Relaxed structures: Fm-3m InTe(111) on P-6m2 WN(0001)

3 cells of InTe(111) on 7 of WN(0001), with [1-21] along [5-4-10]; the film is strained by −0.8% and −0.8% in the plane and +1.1% along its normal. The learned potential PET-MAD placed the film on the substrate, for up to three pairs of terminations. DFT then relaxed up to 6 Å on each side of the interface, with the rest of the substrate held and the rest of the film rigid, and the same atoms of each slab alone.

The interface (12 In, 28 N, 12 Te and 28 W atoms), relaxed in r2SCAN+rVV10:
80
Lattice="-1.4224 7.3912 0 -5.6898 -4.9275 0 0 0 38.4" pbc="T T F"
W -5.683 -4.921 7.154
W -4.261 -2.457 7.154
W -5.683 0.006 7.154
W -2.838 0.006 7.154
W -4.261 2.47 7.154
W -1.416 2.47 7.154
W -2.838 4.934 7.154
N -5.682 -3.28 8.581
N -4.26 -0.817 8.581
N -1.415 -0.817 8.581
N -5.682 1.647 8.581
N -2.837 1.647 8.581
N -4.26 4.111 8.581
N -1.415 4.111 8.581
W -4.258 -2.459 9.956
W -5.681 0.005 9.956
W -2.836 0.005 9.956
W -7.103 2.469 9.956
W -4.258 2.469 9.956
W -1.414 2.469 9.956
W -2.836 4.932 9.956
N -5.686 -3.283 11.405
N -4.264 -0.82 11.405
N -1.419 -0.82 11.405
N -5.686 1.644 11.405
N -2.841 1.644 11.405
N -4.264 4.108 11.405
N -1.419 4.108 11.405
W -4.255 -2.461 12.829
W -5.675 0.021 12.841
W -2.848 0.002 12.828
W -7.096 2.452 12.841
W -4.282 2.47 12.839
W -1.418 2.469 12.808
W -2.842 4.94 12.827
N -5.68 -3.302 14.236
N -2.866 1.656 14.235
N -1.403 4.13 14.236
N -4.269 -0.817 14.27
N -1.421 -0.809 14.269
N -5.687 1.649 14.311
N -4.262 4.111 14.271
W -1.419 2.471 15.598
W -4.273 -2.463 15.69
W -5.678 -0.008 15.736
W -2.844 0.019 15.689
W -0.016 0.008 15.735
W -4.255 2.488 15.735
W -2.832 4.932 15.688
N -5.725 -3.258 16.895
N -4.235 -0.836 16.936
N -1.453 -0.828 16.937
N -5.686 1.65 16.943
N -2.806 1.672 16.895
N -4.26 4.149 16.937
N -1.418 4.071 16.895
In -2.843 -1.636 18.602
In -1.423 2.472 18.589
In -5.691 1.652 19.049
Te -4.74 -3.221 20.338
Te -3.273 0.801 20.335
Te -1.946 4.913 20.339
In -5.199 -0.792 22.325
In -0.924 -0.004 22.33
In -3.8 3.289 22.322
Te -2.83 -1.63 24.119
Te -5.675 1.655 24.119
Te -1.408 2.476 24.119
In -4.727 -3.273 25.927
In -3.304 0.834 25.927
In -1.882 4.94 25.927
Te -5.203 -0.806 27.607
Te -0.936 0.015 27.607
Te -3.781 3.3 27.607
In -2.818 -1.629 29.708
In -5.663 1.656 29.708
In -1.395 2.478 29.708
Te -4.715 -3.269 31.11
Te -3.293 0.837 31.11
Te -1.87 4.944 31.11

The strained slab of Fm-3m InTe(111) alone (12 In and 12 Te atoms), relaxed in r2SCAN+rVV10:
24
Lattice="-1.4224 7.3912 0 -5.6898 -4.9275 0 0 0 25.92" pbc="T T F"
In -2.831 -1.64 6.697
In -5.676 1.645 6.698
In -1.408 2.467 6.697
Te -4.734 -3.279 8.588
Te -3.312 0.827 8.588
Te -1.889 4.933 8.588
In -5.213 -0.815 10.421
In -0.945 0.007 10.421
In -3.79 3.291 10.421
Te -2.843 -1.635 12.274
Te -5.688 1.65 12.274
Te -1.421 2.471 12.274
In -4.74 -3.278 14.082
In -3.317 0.828 14.082
In -1.895 4.934 14.082
Te -5.216 -0.812 15.761
Te -0.949 0.01 15.761
Te -3.794 3.295 15.761
In -2.831 -1.634 17.863
In -5.676 1.651 17.863
In -1.408 2.472 17.863
Te -4.728 -3.274 19.265
Te -3.305 0.832 19.265
Te -1.883 4.938 19.265

The interface (12 In, 28 N, 12 Te and 28 W atoms), relaxed in r2SCAN+rVV10:
80
Lattice="-1.4224 7.3912 0 -5.6898 -4.9275 0 0 0 38.4" pbc="T T F"
N -5.683 -3.28 6.87
N -4.261 -0.816 6.87
N -1.416 -0.817 6.87
N -5.683 1.647 6.87
N -2.838 1.647 6.87
N -4.261 4.111 6.87
N -1.416 4.111 6.87
W -5.684 -4.923 7.999
W -4.262 -2.46 7.999
W -5.684 0.004 7.999
W -2.84 0.004 7.999
W -4.262 2.468 7.999
W -1.417 2.468 7.999
W -2.84 4.932 7.999
N -5.687 -3.283 9.537
N -4.265 -0.819 9.537
N -1.42 -0.819 9.537
N -5.687 1.645 9.537
N -2.842 1.645 9.537
N -4.265 4.109 9.537
N -1.42 4.109 9.537
W -5.688 -4.925 10.908
W -4.266 -2.461 10.908
W -5.688 0.002 10.908
W -2.843 0.002 10.908
W -4.266 2.466 10.908
W -1.421 2.466 10.908
W -2.844 4.93 10.908
N -5.688 -3.282 12.349
N -5.688 1.644 12.349
N -2.841 1.643 12.348
N -4.26 -0.821 12.351
N -1.424 -0.825 12.352
N -4.269 4.113 12.351
N -1.425 4.106 12.35
W -5.688 -4.923 13.779
W -4.271 -2.455 13.792
W -5.69 0.001 13.777
W -2.838 0.004 13.788
W -4.265 2.465 13.777
W -1.42 2.465 13.785
W -2.842 4.92 13.793
N -5.695 -3.271 15.203
N -4.268 -0.815 15.195
N -1.418 -0.816 15.194
N -5.689 1.643 15.173
N -2.834 1.648 15.195
N -4.268 4.108 15.193
N -1.422 4.098 15.2
W -5.687 -4.924 16.629
W -4.246 -2.473 16.631
W -5.692 0.001 16.634
W -2.86 -0.014 16.628
W -4.265 2.46 16.628
W -1.422 2.464 16.632
W -2.848 4.953 16.626
In -5.139 -0.871 19.134
In -1.049 -0.036 19.129
In -3.79 3.396 19.123
Te -4.728 -3.214 20.861
Te -3.275 0.772 20.863
Te -1.974 4.921 20.862
In -2.855 -1.635 22.749
In -5.699 1.649 22.744
In -1.427 2.474 22.767
Te -5.224 -0.81 24.582
Te -0.956 0.011 24.582
Te -3.801 3.296 24.582
In -4.75 -3.274 26.39
In -3.327 0.832 26.39
In -1.905 4.938 26.39
Te -2.855 -1.629 28.069
Te -5.7 1.656 28.069
Te -1.433 2.477 28.069
In -5.227 -0.822 30.171
In -0.96 -0.001 30.171
In -3.804 3.284 30.171
Te -4.755 -3.285 31.573
Te -3.333 0.821 31.573
Te -1.91 4.927 31.573

The interface (12 In, 28 N, 12 Te and 28 W atoms), relaxed in r2SCAN+rVV10:
80
Lattice="-1.4224 7.3912 0 -5.6898 -4.9275 0 0 0 40.32" pbc="T T F"
N -5.683 -3.28 7.415
N -4.261 -0.816 7.415
N -1.416 -0.817 7.415
N -5.683 1.647 7.415
N -2.838 1.647 7.415
N -4.261 4.111 7.415
N -1.416 4.111 7.415
W -5.684 -4.923 8.545
W -4.262 -2.46 8.545
W -5.684 0.004 8.545
W -2.84 0.004 8.545
W -4.262 2.468 8.545
W -1.417 2.468 8.545
W -2.84 4.932 8.545
N -5.687 -3.283 10.082
N -4.265 -0.819 10.082
N -1.42 -0.819 10.082
N -5.687 1.645 10.082
N -2.842 1.645 10.082
N -4.265 4.109 10.082
N -1.42 4.109 10.082
W -5.688 -4.925 11.453
W -4.266 -2.461 11.453
W -5.688 0.002 11.453
W -2.843 0.002 11.453
W -4.266 2.466 11.453
W -1.421 2.466 11.453
W -2.844 4.93 11.453
N -5.689 -3.286 12.883
N -4.261 -0.816 12.884
N -1.417 -0.821 12.89
N -5.689 1.636 12.883
N -2.847 1.641 12.895
N -4.269 4.099 12.895
N -1.417 4.107 12.879
W -4.27 -2.453 14.317
W -2.84 0 14.327
W -4.288 2.452 14.335
W -1.409 2.466 14.318
W -2.835 4.931 14.309
W -5.677 0.009 14.352
W -7.09 2.454 14.356
N -5.677 -3.288 15.716
N -4.268 -0.798 15.748
N -1.399 -0.815 15.743
N -2.841 1.659 15.738
N -4.269 4.103 15.717
N -1.409 4.112 15.731
N -5.698 1.624 15.799
W -4.234 -2.445 17.158
W -2.832 -0.006 17.156
W -4.199 2.475 17.186
W -1.383 2.466 17.175
W -2.867 4.897 17.157
W -0.02 0.033 17.27
W -5.687 0.062 17.282
Te -5.588 -3.046 19.41
Te -3.963 0.876 19.412
Te -1.77 5.619 19.427
In -4.295 3.575 21.655
In -1.546 0.201 21.849
In -5.72 -0.694 21.861
Te -6.214 1.857 23.532
Te -1.984 2.657 23.634
Te -3.384 -1.454 23.676
In -5.273 -3.085 25.471
In -3.85 1.022 25.471
In -2.428 5.128 25.471
Te -5.747 -0.621 27.279
Te -1.48 0.2 27.279
Te -4.324 3.485 27.279
In -3.374 -1.444 29.122
In -6.219 1.841 29.122
In -1.952 2.662 29.122
Te -5.272 -3.085 30.933
Te -3.849 1.021 30.933
Te -2.427 5.128 30.933
In -5.749 -0.624 32.902
In -1.482 0.197 32.902
In -4.327 3.482 32.902

The strained slab of Fm-3m InTe(111) alone (12 In and 12 Te atoms), relaxed in r2SCAN+rVV10:
24
Lattice="-1.4224 7.3912 0 -5.6898 -4.9275 0 0 0 25.92" pbc="T T F"
Te -5.225 -3.069 6.676
Te -3.803 1.037 6.677
Te -2.38 5.144 6.676
In -5.698 -0.605 8.087
In -1.431 0.217 8.087
In -4.276 3.501 8.087
Te -3.366 -1.415 10.165
Te -6.211 1.871 10.165
Te -1.944 2.692 10.165
In -5.254 -3.06 11.838
In -3.832 1.046 11.838
In -2.409 5.152 11.838
Te -5.728 -0.597 13.646
Te -1.461 0.225 13.646
Te -4.306 3.51 13.646
In -3.355 -1.42 15.489
In -6.2 1.865 15.489
In -1.933 2.686 15.489
Te -5.253 -3.061 17.3
Te -3.83 1.046 17.3
Te -2.408 5.152 17.3
In -5.73 -0.6 19.268
In -1.463 0.221 19.268
In -4.308 3.506 19.268
